Relaxed structures: Fm-3m TiN(100) on Fm-3m LiBr(100)

8 cells of TiN(100) on 5 of LiBr(100), with [010] along [01-3]; the film is strained by +1.6% and +1.6% in the plane and −0.4% along its normal. The learned potential PET-MAD placed the film on the substrate, for up to three pairs of terminations. DFT then relaxed up to 6 Å on each side of the interface, with the rest of the substrate held and the rest of the film rigid, and the same atoms of each slab alone.

The interface (35 Br, 35 Li, 48 N and 48 Ti atoms), relaxed in r2SCAN+rVV10:
166
Lattice="3.8478 7.6956 0 -7.6956 3.8478 0 0 0 43.2" pbc="T T F"
Br -1.922 1.92 6.551
Br -5.77 5.768 6.551
Br -1.922 5.768 6.551
Br 1.925 5.768 6.551
Br -1.922 9.615 6.551
Li -7.694 3.849 6.785
Li -3.846 3.849 6.785
Li 0.002 3.849 6.785
Li -3.846 7.697 6.785
Li 0.002 7.697 6.785
Li -1.912 1.931 9.264
Br -3.846 3.845 9.348
Br 0.002 3.845 9.348
Li -5.76 5.779 9.264
Li -1.912 5.779 9.264
Li 1.936 5.779 9.264
Br -3.846 7.692 9.348
Br 0.002 7.692 9.348
Li -1.912 9.627 9.264
Br -3.846 11.54 9.348
Li 0 0 12.031
Br -1.924 1.924 12.031
Li -3.848 3.848 12.031
Li 0 3.848 12.031
Br -5.772 5.772 12.031
Br -1.924 5.772 12.031
Br 1.924 5.772 12.031
Li -3.848 7.696 12.031
Li 0 7.696 12.031
Br -1.924 9.62 12.031
Br 0 0 14.751
Li -1.924 1.924 14.751
Br -3.848 3.848 14.751
Br 0 3.848 14.751
Li -5.772 5.772 14.751
Li -1.924 5.772 14.751
Li 1.924 5.772 14.751
Br -3.848 7.696 14.751
Br 0 7.696 14.751
Li -1.924 9.62 14.751
Li 0 0 17.472
Br -1.924 1.924 17.472
Li -3.848 3.848 17.472
Li 0 3.848 17.472
Br -5.772 5.772 17.472
Br -1.924 5.772 17.472
Br 1.924 5.772 17.472
Li -3.848 7.696 17.472
Li 0 7.696 17.472
Br -1.924 9.62 17.472
Li -1.922 2.025 20.149
Br -0.002 0.006 20.212
Br -3.869 3.841 20.202
Br -0.023 3.856 20.198
Li -1.963 5.647 20.18
Li 1.862 5.738 20.227
Br -3.843 7.689 20.196
Br -0.006 7.683 20.201
Li -1.862 9.65 20.206
Li -5.803 5.791 20.258
Li -7.579 3.906 22.741
Li -4.003 7.609 22.695
Li 0.035 7.656 22.736
Br 1.898 5.86 22.96
Br -1.839 9.512 22.96
Br -1.812 1.857 23.14
Br -2.168 5.634 23.133
Br -5.91 5.918 23.094
Li -0.293 3.967 23.743
Li -3.656 3.415 23.789
N -3.512 3.17 25.93
N -0.535 4.114 25.924
N 1.331 7.931 26.047
N 0.378 1.193 26.051
Ti -1.542 2.108 26.083
N 2.317 5.06 26.074
Ti -2.508 5.174 26.107
N -4.413 6.042 26.067
N -1.528 7.023 26.059
N -2.522 9.897 26.082
Ti 1.417 3.135 26.159
Ti -5.452 4.1 26.199
Ti 0.451 6.05 26.18
Ti 3.274 6.945 26.21
Ti -3.47 8.006 26.214
Ti -0.655 8.913 26.173
N -1.549 2.186 28.112
N 1.345 3.143 28.139
Ti -3.385 3.157 28.129
N -5.397 4.108 28.146
Ti -0.63 4.052 28.125
N -2.495 5.071 28.118
N 0.39 6.032 28.138
N -0.584 8.927 28.14
Ti 0.32 1.285 28.175
Ti 2.299 5.024 28.208
Ti -4.386 6.04 28.189
Ti -1.564 6.972 28.187
N 3.265 6.989 28.158
N -3.465 7.966 28.163
Ti 1.343 8.032 28.174
Ti -2.492 9.859 28.214
Ti -1.542 2.163 30.211
Ti 1.364 3.145 30.229
N -3.469 3.156 30.247
Ti -5.411 4.105 30.239
N -0.581 4.117 30.245
Ti -2.514 5.093 30.213
Ti 0.402 6.048 30.234
Ti 3.268 6.986 30.246
Ti -3.468 7.972 30.245
Ti -0.595 8.916 30.233
N 0.385 1.224 30.271
N 2.296 5.073 30.291
N -4.431 6.023 30.281
N -1.532 6.989 30.28
N 1.337 7.955 30.271
N -2.502 9.889 30.294
N -1.541 2.186 32.335
N 1.345 3.148 32.335
N -5.389 4.11 32.335
N -2.503 5.072 32.335
N 0.383 6.034 32.335
N 3.269 6.996 32.335
N -3.465 7.958 32.335
N -0.579 8.92 32.335
Ti 0.38 1.225 32.362
Ti -3.468 3.148 32.362
Ti -0.582 4.11 32.362
Ti 2.304 5.072 32.362
Ti -4.43 6.034 32.362
Ti -1.544 6.996 32.362
Ti 1.342 7.958 32.362
Ti -2.506 9.882 32.362
Ti -1.543 2.185 34.432
Ti 1.343 3.147 34.432
Ti -5.391 4.109 34.432
Ti -2.505 5.071 34.432
Ti 0.381 6.033 34.432
Ti 3.267 6.995 34.432
Ti -3.467 7.957 34.432
Ti -0.581 8.919 34.432
N 0.382 1.224 34.452
N -3.465 3.147 34.452
N -0.579 4.109 34.452
N 2.306 5.071 34.452
N -4.427 6.033 34.452
N -1.541 6.995 34.452
N 1.344 7.957 34.452
N -2.503 9.881 34.452
Ti 0.383 1.223 36.416
Ti -3.465 3.146 36.416
Ti -0.579 4.108 36.416
Ti 2.307 5.07 36.416
Ti -4.426 6.032 36.416
Ti -1.541 6.994 36.416
Ti 1.345 7.956 36.416
Ti -2.503 9.88 36.416
N -1.539 2.187 36.582
N 1.347 3.149 36.582
N -5.387 4.111 36.582
N -2.501 5.073 36.582
N 0.385 6.035 36.582
N 3.271 6.997 36.582
N -3.463 7.959 36.582
N -0.577 8.921 36.582

The strained slab of Fm-3m TiN(100) alone (48 N and 48 Ti atoms), relaxed in r2SCAN+rVV10:
96
Lattice="3.8478 7.6956 0 -7.6956 3.8478 0 0 0 24" pbc="T T F"
N 0.366 1.212 6.719
N -3.482 3.136 6.719
N -0.595 4.098 6.719
N 2.29 5.06 6.719
N -4.444 6.022 6.719
N -1.557 6.984 6.719
N 1.328 7.946 6.719
N -2.519 9.869 6.719
Ti -1.558 2.173 6.873
Ti 1.328 3.135 6.874
Ti -5.406 4.097 6.873
Ti -2.52 5.059 6.873
Ti 0.366 6.021 6.873
Ti 3.252 6.983 6.873
Ti -3.482 7.945 6.873
Ti -0.596 8.907 6.874
N -1.558 2.174 8.84
N 1.328 3.136 8.84
N -5.405 4.098 8.84
N -2.52 5.059 8.84
N 0.366 6.022 8.84
N 3.252 6.984 8.84
N -3.482 7.946 8.84
N -0.596 8.908 8.84
Ti 0.366 1.211 8.889
Ti -3.48 3.137 8.889
Ti -0.597 4.099 8.889
Ti 2.292 5.061 8.889
Ti -4.441 6.022 8.889
Ti -1.559 6.983 8.889
Ti 1.33 7.945 8.889
Ti -2.521 9.87 8.889
Ti -1.557 2.174 10.935
Ti 1.328 3.136 10.935
Ti -5.406 4.098 10.935
Ti -2.519 5.06 10.935
Ti 0.366 6.022 10.935
Ti 3.253 6.984 10.935
Ti -3.481 7.946 10.935
Ti -0.595 8.907 10.935
N 0.366 1.212 10.98
N -3.482 3.136 10.98
N -0.595 4.098 10.98
N 2.29 5.06 10.98
N -4.444 6.022 10.98
N -1.557 6.984 10.98
N 1.328 7.945 10.98
N -2.519 9.869 10.98
N -1.556 2.174 13.039
N 1.33 3.136 13.039
N -5.403 4.098 13.039
N -2.518 5.06 13.039
N 0.368 6.022 13.039
N 3.254 6.984 13.039
N -3.48 7.946 13.039
N -0.594 8.908 13.039
Ti 0.365 1.212 13.065
Ti -3.483 3.136 13.065
Ti -0.597 4.098 13.065
Ti 2.289 5.06 13.065
Ti -4.445 6.022 13.065
Ti -1.559 6.984 13.065
Ti 1.327 7.946 13.065
Ti -2.521 9.87 13.065
Ti -1.557 2.173 15.136
Ti 1.328 3.135 15.136
Ti -5.405 4.097 15.136
Ti -2.519 5.059 15.136
Ti 0.366 6.021 15.136
Ti 3.252 6.983 15.136
Ti -3.481 7.945 15.136
Ti -0.595 8.906 15.136
N 0.368 1.212 15.155
N -3.48 3.135 15.155
N -0.594 4.097 15.155
N 2.292 5.059 15.155
N -4.442 6.021 15.155
N -1.556 6.983 15.155
N 1.33 7.945 15.155
N -2.518 9.869 15.155
Ti 0.368 1.21 17.12
Ti -3.479 3.134 17.12
Ti -0.594 4.096 17.12
Ti 2.292 5.058 17.12
Ti -4.441 6.02 17.12
Ti -1.555 6.982 17.12
Ti 1.33 7.944 17.12
Ti -2.517 9.868 17.12
N -1.554 2.175 17.286
N 1.332 3.137 17.286
N -5.402 4.099 17.286
N -2.516 5.061 17.286
N 0.37 6.023 17.286
N 3.256 6.985 17.286
N -3.478 7.947 17.286
N -0.592 8.909 17.286
